Relaxed structures: P-6m2 TaN(10-10) on Pm-3m TmTl(110)

9 cells of TaN(10-10) on 4 of TmTl(110), with [1-21-9] along [1-12]; the film is strained by +3.3% and −0.9% in the plane and −0.5% along its normal. The learned potential PET-MAD placed the film on the substrate, for up to three pairs of terminations. DFT then relaxed up to 6 Å on each side of the interface, with the rest of the substrate held and the rest of the film rigid, and the same atoms of each slab alone.

The interface (45 N, 45 Ta, 20 Tl and 20 Tm atoms), relaxed in r2SCAN+rVV10:
130
Lattice="7.4147 5.243 0 -7.4147 5.243 0 0 0 38.4" pbc="T T F"
Tl -1.862 2.63 7.202
Tl 1.846 2.63 7.202
Tl -1.862 7.873 7.202
Tl 1.846 7.873 7.202
Tm -0.008 0.01 7.302
Tm -3.715 5.253 7.302
Tm -0.008 5.253 7.302
Tm 3.699 5.253 7.302
Tm -3.711 2.627 10.028
Tm -0.004 2.627 10.028
Tm 3.704 2.627 10.028
Tl -5.563 5.252 10.009
Tl -1.856 5.252 10.009
Tl 1.852 5.252 10.009
Tl 5.559 5.252 10.009
Tm -0.004 7.87 10.028
Tm 0 0 12.707
Tl -1.854 2.622 12.707
Tl 1.854 2.622 12.707
Tm -3.707 5.243 12.707
Tm 0 5.243 12.707
Tm 3.707 5.243 12.707
Tl -1.854 7.865 12.707
Tl 1.854 7.864 12.707
Tl 5.557 5.36 15.321
Tm -3.686 2.751 15.396
Tl -5.556 5.35 15.376
Tl -1.873 5.378 15.409
Tl 1.826 5.382 15.355
Tm -0.039 7.967 15.396
Tm 3.67 2.717 15.464
Tm -0.001 2.759 15.457
Tl 1.836 8.07 17.848
Tl -1.891 2.85 18.006
Tl -1.847 8.041 17.987
Tl 1.836 2.828 18.058
Tm 0.006 0.23 18.175
Tm 3.673 5.422 18.153
Tm -0.021 5.465 18.341
Tm -3.735 5.432 18.369
N 0.201 0.555 20.342
N -4.679 4.106 20.346
N 3.529 5.222 20.336
N 1.005 6.918 20.349
N -2.253 2.313 20.433
N -0.558 4.651 20.368
N -3.126 6.361 20.363
N -1.423 8.714 20.414
N 1.866 2.888 20.477
Ta -0.194 2.605 21.074
Ta 3.93 3.171 21.071
Ta -2.646 4.332 21.084
Ta 1.473 4.923 21.088
Ta 5.573 5.512 21.064
Ta -5.155 6.101 21.091
Ta -1.033 6.691 21.076
Ta 3.094 7.279 21.052
Ta 0.643 8.984 21.053
N -1.015 1.432 22.764
N -3.496 3.18 22.769
N 0.627 3.766 22.78
N 4.749 4.347 22.76
N -5.966 4.92 22.76
N -1.839 5.514 22.772
N 2.285 6.103 22.758
N -4.307 7.259 22.78
N -0.187 7.843 22.765
Ta 1.042 1.725 23.607
Ta -1.429 3.474 23.604
Ta 2.692 4.056 23.605
Ta -3.9 5.219 23.609
Ta 0.22 5.805 23.607
Ta 4.338 6.387 23.598
Ta -2.251 7.55 23.602
Ta 1.867 8.133 23.593
Ta -0.604 9.88 23.599
N 0.22 0.56 25.287
N -2.252 2.308 25.287
N 1.868 2.89 25.287
N -4.723 4.055 25.287
N -0.604 4.638 25.287
N 3.515 5.221 25.287
N -3.076 6.386 25.287
N 1.044 6.968 25.287
N -1.428 8.716 25.287
Ta -0.195 2.599 26.124
Ta 3.925 3.182 26.124
Ta -2.666 4.347 26.124
Ta 1.453 4.93 26.124
Ta 5.572 5.512 26.124
Ta -5.138 6.095 26.124
Ta -1.018 6.677 26.124
Ta 3.101 7.26 26.124
Ta 0.629 9.008 26.124
N -1.02 1.435 27.8
N -3.492 3.183 27.8
N 0.627 3.765 27.8
N 4.747 4.348 27.8
N -5.963 4.93 27.8
N -1.844 5.513 27.8
N 2.275 6.095 27.8
N -4.316 7.261 27.8
N -0.196 7.843 27.8
Ta 1.04 1.726 28.645
Ta -1.431 3.474 28.645
Ta 2.688 4.057 28.645
Ta -3.903 5.222 28.645
Ta 0.217 5.804 28.645
Ta 4.336 6.387 28.645
Ta -2.255 7.552 28.645
Ta 1.864 8.135 28.645
Ta -0.607 9.882 28.645
N 0.214 0.562 30.334
N -2.257 2.31 30.334
N 1.862 2.892 30.334
N -4.729 4.057 30.334
N -0.609 4.64 30.334
N 3.51 5.223 30.334
N -3.081 6.388 30.334
N 1.038 6.97 30.334
N -1.433 8.718 30.334
Ta -0.196 2.605 31.13
Ta 3.924 3.187 31.13
Ta -2.667 4.352 31.13
Ta 1.452 4.935 31.13
Ta 5.571 5.517 31.13
Ta -5.139 6.1 31.13
Ta -1.02 6.683 31.13
Ta 3.1 7.265 31.13
Ta 0.628 9.013 31.13

The strained slab of P-6m2 TaN(10-10) alone (45 N and 45 Ta atoms), relaxed in r2SCAN+rVV10:
90
Lattice="7.4147 5.243 0 -7.4147 5.243 0 0 0 24" pbc="T T F"
N 0.212 0.577 6.672
N -2.259 2.324 6.672
N 1.86 2.907 6.672
N -4.731 4.072 6.673
N -0.612 4.655 6.672
N 3.508 5.237 6.672
N -3.083 6.402 6.672
N 1.036 6.985 6.672
N -1.435 8.732 6.672
Ta -0.2 2.616 7.255
Ta 3.92 3.199 7.255
Ta -2.671 4.364 7.255
Ta 1.448 4.946 7.255
Ta 5.567 5.529 7.255
Ta -5.143 6.111 7.255
Ta -1.023 6.694 7.255
Ta 3.096 7.276 7.255
Ta 0.624 9.024 7.255
N -1.024 1.451 9.001
N -3.495 3.199 9.001
N 0.624 3.781 9.001
N 4.744 4.364 9.001
N -5.967 4.946 9.001
N -1.847 5.529 9.001
N 2.272 6.111 9.001
N -4.319 7.276 9.001
N -0.2 7.859 9.001
Ta 1.036 1.742 9.832
Ta -1.435 3.49 9.832
Ta 2.684 4.072 9.832
Ta -3.907 5.237 9.832
Ta 0.212 5.82 9.832
Ta 4.332 6.402 9.832
Ta -2.259 7.567 9.832
Ta 1.86 8.15 9.832
Ta -0.611 9.898 9.832
N 0.213 0.577 11.519
N -2.259 2.325 11.519
N 1.86 2.907 11.519
N -4.73 4.072 11.519
N -0.611 4.655 11.519
N 3.508 5.237 11.519
N -3.083 6.402 11.519
N 1.037 6.985 11.519
N -1.435 8.733 11.519
Ta -0.202 2.616 12.355
Ta 3.917 3.199 12.355
Ta -2.673 4.364 12.355
Ta 1.446 4.946 12.355
Ta 5.565 5.529 12.355
Ta -5.145 6.112 12.355
Ta -1.026 6.694 12.355
Ta 3.094 7.277 12.355
Ta 0.622 9.024 12.355
N -1.028 1.452 14.032
N -3.499 3.2 14.032
N 0.62 3.782 14.032
N 4.739 4.365 14.032
N -5.971 4.947 14.032
N -1.851 5.53 14.032
N 2.268 6.112 14.032
N -4.323 7.277 14.032
N -0.204 7.86 14.032
Ta 1.033 1.743 14.877
Ta -1.438 3.491 14.877
Ta 2.681 4.074 14.877
Ta -3.91 5.239 14.877
Ta 0.209 5.821 14.877
Ta 4.329 6.404 14.877
Ta -2.262 7.569 14.877
Ta 1.857 8.151 14.877
Ta -0.614 9.899 14.877
N 0.207 0.579 16.565
N -2.264 2.326 16.565
N 1.855 2.909 16.565
N -4.736 4.074 16.565
N -0.617 4.657 16.565
N 3.503 5.239 16.565
N -3.088 6.404 16.565
N 1.031 6.987 16.565
N -1.44 8.735 16.565
Ta -0.203 2.621 17.361
Ta 3.917 3.204 17.361
Ta -2.674 4.369 17.361
Ta 1.445 4.952 17.361
Ta 5.564 5.534 17.361
Ta -5.146 6.117 17.361
Ta -1.027 6.699 17.361
Ta 3.093 7.282 17.361
Ta 0.621 9.03 17.361
